Relaxed structures: P21 HfZrO4(001) [ferroelectric hafnia (100)] on I-4 ZnGa2S4(100)

2 cells of HfZrO4(001) on 1 of ZnGa2S4(100), with [100] along [010]; the film is strained by +4.8% and +2.1% in the plane and −2.2% along its normal. The learned potential PET-MAD placed the film on the substrate, for up to three pairs of terminations. DFT then relaxed up to 6 Å on each side of the interface, with the rest of the substrate held and the rest of the film rigid, and the same atoms of each slab alone.

The interface (14 Ga, 16 Hf, 64 O, 28 S, 7 Zn and 16 Zr atoms), relaxed in r2SCAN+rVV10:
145
Lattice="5.2788 0 0 0 10.3367 0 0 0 53.76" pbc="T T F"
S 1.373 1.212 7.276
S 3.924 3.956 7.388
Ga 2.604 2.518 8.516
Zn 0.304 0.399 8.999
Ga 4.95 4.748 9.111
S 3.95 6.545 10.029
S 3.9 1.396 10.136
S 1.371 3.785 10.121
S 1.383 8.983 10.072
Ga 0.016 7.769 11.428
Ga 2.666 10.332 11.419
Zn 2.616 5.214 11.455
S 1.312 1.339 12.693
S 4.01 3.832 12.732
S 1.33 6.544 12.828
S 3.907 8.981 12.765
Zn 0 0 14.071
Ga 2.639 2.584 14.071
Ga 0 5.168 14.071
S 3.942 6.524 15.331
S 1.26 3.813 15.408
S 1.38 8.981 15.373
S 3.976 1.356 15.451
Ga 2.639 0 16.71
Zn 2.639 5.168 16.71
Ga 0 7.753 16.71
S 1.302 1.356 17.97
S 4.019 3.813 18.013
S 3.899 8.981 18.047
S 1.337 6.524 18.09
Zn 0 0 19.35
Ga 2.639 2.584 19.35
Ga 0 5.168 19.35
S 3.945 6.571 20.575
S 1.401 8.944 20.603
S 3.977 1.349 20.73
S 1.259 3.824 20.691
Zn 2.566 5.29 21.944
Ga 5.274 7.791 21.973
Ga 2.689 10.25 21.955
S 4.035 3.94 23.125
S 1.321 1.144 23.275
S 1.291 6.603 23.421
S 3.979 9.011 23.353
Ga 2.719 2.549 24.305
Ga 5.183 5.236 24.616
Zn 0.129 10.26 25.005
S 1.365 3.782 25.637
S 4.051 1.625 25.863
O 4.347 5.883 26.119
O 4.477 8.94 26.386
O 1.432 0.479 26.59
O 1.665 6.528 26.572
Hf 2.84 5.233 27.365
Hf 0.155 7.489 27.393
Hf 3.098 10.02 27.505
Hf 0.676 2.071 27.639
O 2.226 3.338 28.176
O 1.824 8.573 28.217
O 4.432 0.948 28.626
O 4.292 6.248 28.618
O 4.739 3.529 28.771
O 4.333 8.782 28.931
O 1.788 0.921 29.126
O 1.795 5.905 29.147
Zr 3.167 2.47 29.809
Zr 2.991 7.545 29.896
Zr 0.265 4.939 30.123
Zr 0.243 10.113 30.151
O 1.386 3.22 30.732
O 1.277 8.36 30.737
O 4.148 1.073 31.183
O 4.118 6.235 31.19
O 4.156 3.667 31.366
O 4.114 8.828 31.426
O 1.347 0.59 31.87
O 1.347 5.758 31.87
Hf 0.278 2.392 32.406
Hf 0.278 7.561 32.406
Hf 3.089 4.976 32.719
Hf 3.089 10.144 32.719
O 2.021 3.168 33.252
O 2.021 8.337 33.252
O 4.512 1.089 33.745
O 4.512 6.258 33.745
O 4.494 3.677 33.924
O 4.494 8.845 33.924
O 2.058 0.573 34.429
O 2.058 5.741 34.429
Zr 3.076 2.407 34.976
Zr 3.076 7.575 34.976
Zr 0.295 4.991 35.278
Zr 0.295 10.159 35.278
O 1.313 3.159 35.825
O 1.313 8.328 35.825
O 4.152 1.093 36.33
O 4.152 6.262 36.33
O 4.137 3.676 36.509
O 4.137 8.845 36.509
O 1.349 0.59 37
O 1.349 5.758 37
Hf 0.279 2.392 37.536
Hf 0.279 7.561 37.536
Hf 3.09 4.976 37.849
Hf 3.09 10.144 37.849
O 2.022 3.168 38.382
O 2.022 8.337 38.382
O 4.513 1.089 38.874
O 4.513 6.258 38.874
O 4.495 3.677 39.054
O 4.495 8.845 39.054
O 2.059 0.573 39.559
O 2.059 5.741 39.559
Zr 3.077 2.407 40.106
Zr 3.077 7.575 40.106
Zr 0.296 4.991 40.408
Zr 0.296 10.159 40.408
O 1.314 3.159 40.955
O 1.314 8.328 40.955
O 4.187 1.087 41.37
O 4.187 6.255 41.37
O 4.157 3.698 41.797
O 4.157 8.867 41.797
O 1.375 0.722 42.086
O 1.375 5.89 42.086
Hf 0.322 2.319 42.758
Hf 0.322 7.487 42.758
Hf 3.058 5.049 42.894
Hf 3.058 10.217 42.894
O 1.63 3.678 43.545
O 1.63 8.846 43.545
O 4.003 1.437 43.84
O 4.003 6.605 43.84
O 1.145 1.489 44.686
O 3.862 4.193 44.681
O 1.145 6.657 44.686
O 3.862 9.361 44.681
Zr 2.369 2.954 45.446
Zr 2.369 8.122 45.446
Zr 4.955 0.464 45.608
Zr 4.955 5.632 45.608
O 1.09 4.207 46.299
O 1.09 9.376 46.299
O 3.68 1.698 46.488
O 3.68 6.866 46.488

The strained slab of P21 HfZrO4(001) [ferroelectric hafnia (100)] alone (16 Hf, 64 O and 16 Zr atoms), relaxed in r2SCAN+rVV10:
96
Lattice="5.2788 0 0 0 10.3367 0 0 0 33.6" pbc="T T F"
O 3.571 4.322 6.733
O 3.571 9.491 6.733
O 0.978 1.679 6.909
O 0.978 6.848 6.909
Hf 4.85 3.091 7.589
Hf 4.85 8.259 7.589
Hf 2.26 0.424 7.72
Hf 2.26 5.592 7.72
O 3.78 1.618 8.479
O 1.062 4.118 8.458
O 3.78 6.786 8.479
O 1.062 9.287 8.457
O 3.972 3.986 9.365
O 3.972 9.154 9.365
O 1.593 1.085 9.627
O 1.593 6.254 9.627
Zr 3.014 2.442 10.319
Zr 3.014 7.61 10.319
Zr 0.283 4.902 10.43
Zr 0.283 10.071 10.43
O 1.308 3.287 11.105
O 1.308 8.455 11.105
O 4.146 1.107 11.434
O 4.146 6.276 11.434
O 4.146 3.67 11.845
O 4.146 8.839 11.845
O 1.336 0.608 12.25
O 1.336 5.777 12.25
Hf 0.267 2.411 12.785
Hf 0.267 7.579 12.785
Hf 3.078 4.994 13.099
Hf 3.078 10.162 13.099
O 2.01 3.187 13.632
O 2.01 8.355 13.632
O 4.501 1.108 14.124
O 4.501 6.276 14.124
O 4.483 3.695 14.304
O 4.483 8.863 14.304
O 2.047 0.591 14.809
O 2.047 5.759 14.809
Zr 3.065 2.425 15.356
Zr 3.065 7.594 15.356
Zr 0.284 5.009 15.658
Zr 0.284 10.178 15.658
O 1.302 3.178 16.205
O 1.302 8.346 16.205
O 4.141 1.112 16.709
O 4.141 6.28 16.709
O 4.126 3.695 16.889
O 4.126 8.863 16.889
O 1.337 0.608 17.38
O 1.337 5.777 17.38
Hf 0.268 2.411 17.915
Hf 0.268 7.579 17.915
Hf 3.079 4.994 18.229
Hf 3.079 10.162 18.229
O 2.011 3.187 18.762
O 2.011 8.355 18.762
O 4.502 1.108 19.254
O 4.502 6.276 19.254
O 4.484 3.695 19.434
O 4.484 8.863 19.434
O 2.048 0.591 19.938
O 2.048 5.759 19.938
Zr 3.066 2.425 20.485
Zr 3.066 7.594 20.485
Zr 0.285 5.009 20.788
Zr 0.285 10.178 20.788
O 1.303 3.178 21.335
O 1.303 8.346 21.335
O 4.176 1.105 21.75
O 4.176 6.274 21.75
O 4.146 3.717 22.176
O 4.146 8.885 22.176
O 1.364 0.74 22.466
O 1.364 5.908 22.466
Hf 0.31 2.337 23.138
Hf 0.31 7.506 23.138
Hf 3.047 5.067 23.274
Hf 3.047 10.236 23.274
O 1.619 3.696 23.925
O 1.619 8.865 23.925
O 3.992 1.455 24.22
O 3.992 6.624 24.22
O 1.133 1.507 25.066
O 3.851 4.212 25.061
O 1.133 6.676 25.066
O 3.851 9.38 25.061
Zr 2.357 2.972 25.825
Zr 2.357 8.14 25.825
Zr 4.944 0.482 25.988
Zr 4.944 5.651 25.988
O 1.079 4.226 26.679
O 1.079 9.394 26.679
O 3.669 1.716 26.867
O 3.669 6.885 26.867

The interface (14 Ga, 16 Hf, 64 O, 28 S, 7 Zn and 16 Zr atoms), relaxed in r2SCAN+rVV10:
145
Lattice="5.2788 0 0 0 10.3367 0 0 0 53.76" pbc="T T F"
S 1.373 1.212 7.275
S 3.924 3.956 7.387
Ga 2.604 2.518 8.515
Zn 0.304 0.399 8.998
Ga 4.95 4.748 9.11
S 3.95 6.545 10.028
S 3.9 1.396 10.134
S 1.371 3.785 10.119
S 1.383 8.983 10.071
Ga 0.016 7.769 11.427
Ga 2.666 10.332 11.418
Zn 2.616 5.214 11.453
S 1.312 1.339 12.691
S 4.01 3.832 12.731
S 1.33 6.544 12.826
S 3.907 8.981 12.764
Zn 0 0 14.07
Ga 2.639 2.584 14.07
Ga 0 5.168 14.07
S 3.942 6.524 15.329
S 3.976 1.356 15.449
S 1.26 3.813 15.407
S 1.38 8.981 15.372
Ga 2.639 0 16.709
Zn 2.639 5.168 16.709
Ga 0 7.753 16.709
S 1.302 1.356 17.969
S 4.019 3.813 18.012
S 3.899 8.981 18.046
S 1.337 6.524 18.089
Zn 0 0 19.348
Ga 2.639 2.584 19.348
Ga 0 5.168 19.348
S 3.946 6.572 20.572
S 1.4 8.941 20.6
S 3.976 1.347 20.73
S 1.261 3.825 20.69
Zn 2.57 5.291 21.942
Ga 5.275 7.787 21.973
Ga 2.693 10.24 21.953
S 4.041 3.942 23.121
S 1.326 1.129 23.277
S 1.296 6.603 23.419
S 3.981 9.005 23.356
Ga 2.722 2.547 24.294
Ga 5.199 5.226 24.617
Zn 0.151 10.251 25.007
S 1.381 3.778 25.626
S 4.071 1.625 25.838
O 4.392 5.862 26.141
O 4.55 8.939 26.393
O 1.446 0.491 26.626
O 1.711 6.519 26.555
Zr 2.872 5.227 27.397
Zr 0.213 7.471 27.417
Zr 3.145 10.033 27.507
Zr 0.674 2.089 27.662
O 2.227 3.341 28.196
O 1.926 8.548 28.214
O 4.41 0.995 28.671
O 4.286 6.277 28.662
O 4.712 3.587 28.805
O 4.397 8.816 28.96
O 1.764 0.942 29.193
O 1.752 5.967 29.165
Hf 3.153 2.507 29.839
Hf 2.997 7.602 29.888
Hf 0.233 4.99 30.149
Hf 0.214 10.166 30.191
O 1.403 3.291 30.743
O 1.308 8.433 30.75
O 4.108 1.13 31.194
O 4.076 6.29 31.194
O 4.153 3.716 31.371
O 4.112 8.883 31.433
O 1.284 0.615 31.886
O 1.284 5.783 31.886
Zr 0.267 2.449 32.432
Zr 0.267 7.617 32.432
Zr 3.048 5.033 32.735
Zr 3.048 10.201 32.735
O 2.03 3.201 33.282
O 2.03 8.37 33.282
O 4.469 1.135 33.786
O 4.469 6.304 33.786
O 4.484 3.718 33.966
O 4.484 8.887 33.966
O 1.994 0.632 34.457
O 1.994 5.8 34.457
Hf 3.063 2.434 34.992
Hf 3.063 7.603 34.992
Hf 0.252 5.018 35.305
Hf 0.252 10.186 35.305
O 1.32 3.211 35.838
O 1.32 8.379 35.838
O 4.108 1.131 36.331
O 4.108 6.3 36.331
O 4.126 3.719 36.511
O 4.126 8.887 36.511
O 1.283 0.615 37.015
O 1.283 5.783 37.015
Zr 0.266 2.449 37.562
Zr 0.266 7.617 37.562
Zr 3.046 5.033 37.865
Zr 3.046 10.201 37.865
O 2.029 3.201 38.411
O 2.029 8.37 38.411
O 4.468 1.135 38.916
O 4.468 6.304 38.916
O 4.483 3.718 39.096
O 4.483 8.887 39.096
O 1.993 0.632 39.586
O 1.993 5.8 39.586
Hf 3.062 2.434 40.122
Hf 3.062 7.603 40.122
Hf 0.251 5.018 40.435
Hf 0.251 10.186 40.435
O 1.319 3.211 40.968
O 1.319 8.379 40.968
O 4.135 1.113 41.376
O 4.135 6.282 41.376
O 4.131 3.717 41.788
O 4.131 8.885 41.788
O 1.305 0.724 42.114
O 1.305 5.893 42.114
Zr 0.282 2.344 42.783
Zr 0.282 7.512 42.783
Zr 3.008 5.054 42.909
Zr 3.008 10.222 42.909
O 1.578 3.7 43.601
O 1.578 8.868 43.601
O 3.98 1.423 43.854
O 3.98 6.591 43.854
O 1.074 1.546 44.767
O 3.772 4.227 44.754
O 1.074 6.715 44.767
O 3.772 9.395 44.754
Hf 2.258 3.028 45.51
Hf 2.258 8.196 45.51
Hf 4.86 0.521 45.636
Hf 4.86 5.69 45.636
O 0.97 4.286 46.334
O 0.97 9.455 46.334
O 3.574 1.765 46.488
O 3.574 6.933 46.488

The strained slab of P21 HfZrO4(001) [ferroelectric hafnia (100)] alone (16 Hf, 64 O and 16 Zr atoms), relaxed in r2SCAN+rVV10:
96
Lattice="5.2788 0 0 0 10.3367 0 0 0 33.6" pbc="T T F"
O 3.625 4.345 6.736
O 3.625 9.513 6.736
O 1.037 1.69 6.935
O 1.037 6.858 6.935
Zr 4.902 3.118 7.612
Zr 4.902 8.286 7.612
Zr 2.32 0.436 7.77
Zr 2.32 5.604 7.77
O 3.814 1.672 8.538
O 1.096 4.144 8.533
O 3.813 6.841 8.538
O 1.096 9.312 8.533
O 3.968 4.072 9.384
O 3.968 9.24 9.384
O 1.595 1.15 9.677
O 1.595 6.318 9.677
Hf 3.025 2.513 10.329
Hf 3.025 7.681 10.329
Hf 0.289 4.957 10.46
Hf 0.289 10.125 10.46
O 1.346 3.363 11.134
O 1.346 8.531 11.134
O 4.13 1.166 11.425
O 4.13 6.334 11.425
O 4.16 3.722 11.85
O 4.16 8.89 11.85
O 1.286 0.626 12.265
O 1.286 5.794 12.265
Zr 0.268 2.46 12.812
Zr 0.268 7.629 12.812
Zr 3.049 5.044 13.114
Zr 3.049 10.213 13.114
O 2.031 3.213 13.661
O 2.031 8.381 13.661
O 4.471 1.147 14.165
O 4.471 6.315 14.165
O 4.486 3.73 14.345
O 4.486 8.898 14.345
O 1.996 0.643 14.836
O 1.996 5.812 14.836
Hf 3.065 2.446 15.371
Hf 3.065 7.614 15.371
Hf 0.254 5.029 15.685
Hf 0.254 10.197 15.685
O 1.321 3.222 16.218
O 1.321 8.39 16.218
O 4.109 1.143 16.71
O 4.109 6.311 16.71
O 4.127 3.73 16.89
O 4.127 8.898 16.89
O 1.285 0.626 17.394
O 1.285 5.794 17.394
Zr 0.267 2.46 17.941
Zr 0.267 7.629 17.941
Zr 3.048 5.044 18.244
Zr 3.048 10.213 18.244
O 2.03 3.213 18.791
O 2.03 8.381 18.791
O 4.47 1.147 19.295
O 4.47 6.315 19.295
O 4.484 3.73 19.475
O 4.484 8.898 19.475
O 1.994 0.643 19.966
O 1.994 5.812 19.966
Hf 3.064 2.446 20.501
Hf 3.064 7.614 20.501
Hf 0.253 5.029 20.814
Hf 0.253 10.197 20.814
O 1.32 3.222 21.347
O 1.32 8.39 21.347
O 4.137 1.125 21.755
O 4.137 6.293 21.755
O 4.132 3.728 22.168
O 4.132 8.896 22.168
O 1.307 0.736 22.493
O 1.307 5.904 22.493
Zr 0.283 2.355 23.162
Zr 0.283 7.523 23.162
Zr 3.01 5.065 23.288
Zr 3.01 10.234 23.288
O 1.579 3.711 23.98
O 1.579 8.879 23.98
O 3.982 1.434 24.233
O 3.982 6.603 24.233
O 1.076 1.558 25.146
O 3.773 4.238 25.133
O 1.076 6.726 25.146
O 3.773 9.406 25.133
Hf 2.26 3.039 25.889
Hf 2.26 8.208 25.889
Hf 4.862 0.533 26.015
Hf 4.862 5.701 26.015
O 0.971 4.298 26.714
O 0.971 9.466 26.714
O 3.575 1.776 26.867
O 3.575 6.944 26.867
